Relaxed point defects in Ca3Al2O6 (I4/mmm)

Each is one defect in a periodic cell, named by the atoms that it adds and removes. Nearby atoms may have rearranged, and its site needn't be the most stable one. Unless it was free, the lattice is the bulk crystal's, which may come from another functional.

Na in place of one Ca atom (Al18Ca26NaO54, charge -1), loosely relaxed in r2SCAN:
99
Lattice="10.9636 0 0 0 10.9636 0 5.4818 5.4818 9.4461" pbc="T T T"
Na -0.001 0.001 0
Ca 3.655 3.657 0
O 3.656 1.831 1.557
O 7.307 1.832 1.558
O 10.962 1.849 1.636
O 1.831 3.658 1.559
O 5.482 3.658 1.575
O 9.131 3.656 1.559
O 3.657 5.484 1.577
O 7.305 5.482 1.574
O 10.963 5.481 1.566
O 1.831 7.308 1.559
O 5.48 7.306 1.576
O 9.133 7.306 1.56
O 3.657 9.132 1.56
O 7.307 9.131 1.559
O 10.963 9.119 1.633
O 1.846 10.965 1.632
O 5.483 10.963 1.566
O 9.115 10.964 1.635
Al 1.817 1.82 1.932
Al 5.481 1.827 1.925
Al 9.143 1.819 1.938
Al 1.827 5.483 1.927
Al 5.481 5.482 1.948
Al 9.135 5.481 1.925
Al 1.819 9.146 1.932
Al 5.481 9.137 1.926
Al 9.145 9.145 1.932
Ca 10.963 3.645 3.449
Ca 10.964 7.319 3.449
Ca 7.317 10.966 3.45
Ca 10.959 10.967 3.399
Ca 3.647 3.649 3.453
Ca 7.314 3.65 3.454
Ca 3.645 7.317 3.453
Ca 7.314 7.313 3.453
Ca 3.648 10.964 3.45
O 5.48 5.483 3.732
O 9.143 5.483 3.708
O 12.783 5.482 3.71
O 5.484 9.141 3.709
O 9.104 9.103 3.719
O 12.819 9.111 3.719
O 5.48 12.788 3.707
O 9.1 12.826 3.723
O 12.826 12.82 3.719
O 3.619 3.618 5.721
O 7.342 3.619 5.72
O 10.965 3.652 5.733
O 3.611 7.349 5.719
O 7.351 7.349 5.721
O 10.963 7.304 5.734
O 3.659 10.961 5.734
O 7.305 10.959 5.735
O 10.961 10.971 5.713
Ca 5.479 5.49 6.045
Ca 9.13 5.476 5.993
Ca 12.799 5.479 5.993
Ca 5.481 9.123 5.992
Ca 9.135 9.134 5.987
Ca 12.792 9.134 5.988
Ca 5.483 12.797 5.991
Ca 9.125 12.799 5.99
Ca 12.8 12.796 5.988
Al 7.3 7.302 7.507
Al 10.963 7.31 7.517
Al 14.625 7.303 7.505
Al 7.31 10.965 7.518
Al 10.963 10.963 7.497
Al 14.617 10.965 7.517
Al 7.303 14.625 7.506
Al 10.963 14.618 7.516
Al 14.624 14.626 7.507
O 7.327 5.482 7.798
O 14.597 5.483 7.801
O 5.481 7.33 7.805
O 5.482 14.6 7.797
O 10.963 5.482 7.872
O 9.137 7.314 7.884
O 12.788 7.314 7.886
O 7.314 9.14 7.886
O 10.961 9.139 7.867
O 14.612 9.14 7.886
O 5.481 10.963 7.87
O 9.139 10.963 7.869
O 12.786 10.965 7.867
O 7.31 12.789 7.887
O 10.963 12.788 7.868
O 14.615 12.79 7.888
O 9.138 14.615 7.889
O 12.787 14.613 7.887
Ca 9.109 5.481 9.443
Ca 12.818 5.481 9.443
Ca 5.481 9.11 9.443
Ca 12.788 9.139 9.443
Ca 5.482 12.819 9.444
Ca 9.135 12.791 9.443
Ca 12.79 12.789 9.445

Na in place of one Ca atom (Al18Ca26NaO54, charge +1), loosely relaxed in r2SCAN:
99
Lattice="10.9636 0 0 0 10.9636 0 5.4818 5.4818 9.4461" pbc="T T T"
Ca 7.317 7.316 0.01
O 1.39 11.398 1.427
O 11.255 1.568 1.464
O 9.308 3.479 1.542
O 1.814 3.696 1.528
O 10.962 5.477 1.536
O 3.455 9.329 1.531
O 5.479 10.955 1.525
O 3.678 1.784 1.558
O 7.276 1.833 1.632
O 5.474 3.645 1.587
O 7.348 5.428 1.582
O 3.664 5.471 1.59
O 1.852 7.254 1.643
O 9.141 7.308 1.611
O 5.428 7.354 1.583
O 7.314 9.138 1.617
O 10.998 9.127 1.563
O 9.145 10.975 1.561
Al 5.476 1.815 1.948
Al 5.482 5.473 1.934
Al 9.175 5.462 1.92
Al 5.47 9.176 1.921
Al 9.166 9.156 1.926
Al 9.022 1.745 1.962
Al 2.007 2.034 2.001
Al 1.827 5.468 1.954
Al 1.753 8.978 1.976
Ca 7.332 7.324 3.437
Ca 3.731 3.722 3.543
Ca 7.296 3.652 3.481
Ca 10.961 3.671 3.532
Ca 3.679 7.285 3.483
Ca 10.903 7.263 3.488
Ca 7.29 10.917 3.483
Ca 3.669 10.957 3.529
Ca 10.947 10.953 3.494
O 9.172 5.402 3.697
O 12.778 5.437 3.732
O 5.498 5.494 3.722
O 5.4 9.178 3.696
O 9.175 9.161 3.713
O 12.747 9.258 3.705
O 5.448 12.762 3.726
O 9.241 12.752 3.706
O 12.856 12.876 3.733
O 3.625 3.616 5.74
O 7.365 3.586 5.716
O 10.979 7.315 5.731
O 3.591 7.36 5.712
O 7.353 7.356 5.691
O 7.321 10.975 5.729
O 10.987 10.982 5.749
O 10.963 3.636 5.758
O 3.632 10.974 5.757
Ca 9.138 5.469 5.998
Ca 12.789 5.479 6.017
Ca 5.468 9.143 5.998
Ca 9.136 9.136 5.999
Ca 12.794 9.149 6.002
Ca 5.485 12.789 6.014
Ca 9.152 12.785 6.001
Ca 12.801 12.807 6.015
Ca 5.49 5.477 6.056
Al 7.308 7.307 7.479
Al 10.971 7.314 7.512
Al 14.615 7.306 7.499
Al 7.317 10.967 7.51
Al 10.975 10.974 7.529
Al 14.611 10.964 7.535
Al 7.306 14.614 7.503
Al 10.964 14.612 7.536
Al 14.628 14.624 7.516
O 7.332 5.482 7.765
O 14.593 5.486 7.782
O 5.482 7.331 7.762
O 5.487 14.591 7.791
O 10.957 5.484 7.866
O 9.143 7.329 7.868
O 12.786 7.309 7.912
O 7.328 9.142 7.866
O 10.974 9.142 7.874
O 14.612 9.139 7.892
O 5.485 10.959 7.862
O 9.144 10.971 7.879
O 12.791 10.968 7.91
O 7.312 12.783 7.915
O 10.967 12.792 7.912
O 14.613 12.789 7.911
O 9.138 14.612 7.894
O 12.79 14.613 7.909
Na 5.395 5.421 9.249
Ca 9.114 5.517 9.35
Ca 12.809 5.47 9.424
Ca 5.514 9.119 9.353
Ca 12.8 9.118 9.433
Ca 9.164 9.159 9.411
Ca 5.472 12.802 9.423
Ca 9.124 12.798 9.433

One Al vacancy (Al17Ca27O54, net moment 2.1 μB), relaxed in r2SCAN:
98
Lattice="10.9636 0 0 0 10.9636 0 -16.4454 -16.4454 9.4461" pbc="T T T"
Ca 0 0 0.043
Ca 3.633 0 0.025
Ca 7.331 0 0.025
Ca 0 3.633 0.025
Ca 0 7.331 0.025
O 3.657 -1.832 1.549
O 7.307 -1.832 1.549
O 3.657 1.832 1.549
O 7.307 1.832 1.549
O -1.832 3.657 1.549
O 1.832 3.657 1.549
O -1.832 7.307 1.549
O 1.832 7.307 1.549
O 0 -1.83 1.611
O -1.83 0 1.611
O 1.83 0 1.611
O 5.482 0 1.59
O 0 1.83 1.611
O 5.482 3.659 1.576
O 0 5.482 1.59
O 3.659 5.482 1.576
O 7.305 5.482 1.576
O 5.482 7.305 1.576
Al 5.482 -1.834 1.925
Al 5.482 1.834 1.925
Al -1.834 5.482 1.925
Al 1.834 5.482 1.925
Al 5.482 5.482 1.933
Al -1.842 -1.842 1.964
Al 1.842 -1.842 1.964
Al -1.842 1.842 1.964
Al 1.842 1.842 1.964
Ca 0 0 3.416
Ca -3.658 -3.658 3.483
Ca 0 -3.657 3.502
Ca 3.658 -3.658 3.483
Ca -3.657 0 3.502
Ca 3.657 0 3.502
Ca -3.658 3.658 3.483
Ca 0 3.657 3.502
Ca 3.658 3.658 3.483
O -5.482 -5.482 3.695
O -1.84 -5.482 3.699
O 1.84 -5.482 3.699
O -1.86 -1.86 3.743
O 1.86 -1.86 3.743
O -5.482 -1.84 3.699
O -5.482 1.84 3.699
O -1.86 1.86 3.743
O 1.86 1.86 3.743
O 0 0 5.579
O -7.209 -7.209 5.71
O -3.755 -7.209 5.71
O 0 -7.206 5.729
O -7.209 -3.755 5.71
O -3.755 -3.755 5.71
O 0 -3.757 5.729
O -7.206 0 5.729
O -3.757 0 5.729
Ca -5.482 -9.094 5.932
Ca -9.094 -5.482 5.932
Ca -5.482 -5.482 5.924
Ca -1.87 -5.482 5.932
Ca -5.482 -1.87 5.932
Ca -9.332 -9.332 6.103
Ca -1.632 -9.332 6.103
Ca -9.332 -1.632 6.103
Ca -1.632 -1.632 6.103
Al -7.221 -10.964 7.504
Al -3.742 -10.964 7.504
Al -7.294 -7.294 7.475
Al -3.669 -7.294 7.475
Al -10.964 -7.221 7.504
Al -10.964 -3.742 7.504
Al -7.294 -3.669 7.475
Al -3.669 -3.669 7.475
O -7.258 -12.834 7.819
O -3.706 -12.834 7.819
O -7.258 -9.093 7.819
O -3.706 -9.093 7.819
O -12.834 -7.258 7.819
O -9.093 -7.258 7.819
O -12.834 -3.706 7.819
O -9.093 -3.706 7.819
O -10.964 -12.997 7.944
O -12.997 -10.964 7.944
O -8.93 -10.964 7.944
O -10.964 -8.93 7.944
O -5.482 -7.283 7.932
O -7.283 -5.482 7.932
O -3.681 -5.482 7.932
O -5.482 -3.681 7.932
O -5.482 -10.964 8.006
O -10.964 -5.482 8.006
Ca -12.745 -12.745 9.397
Ca -9.182 -12.745 9.397
Ca -12.745 -9.182 9.397
Ca -9.182 -9.182 9.397
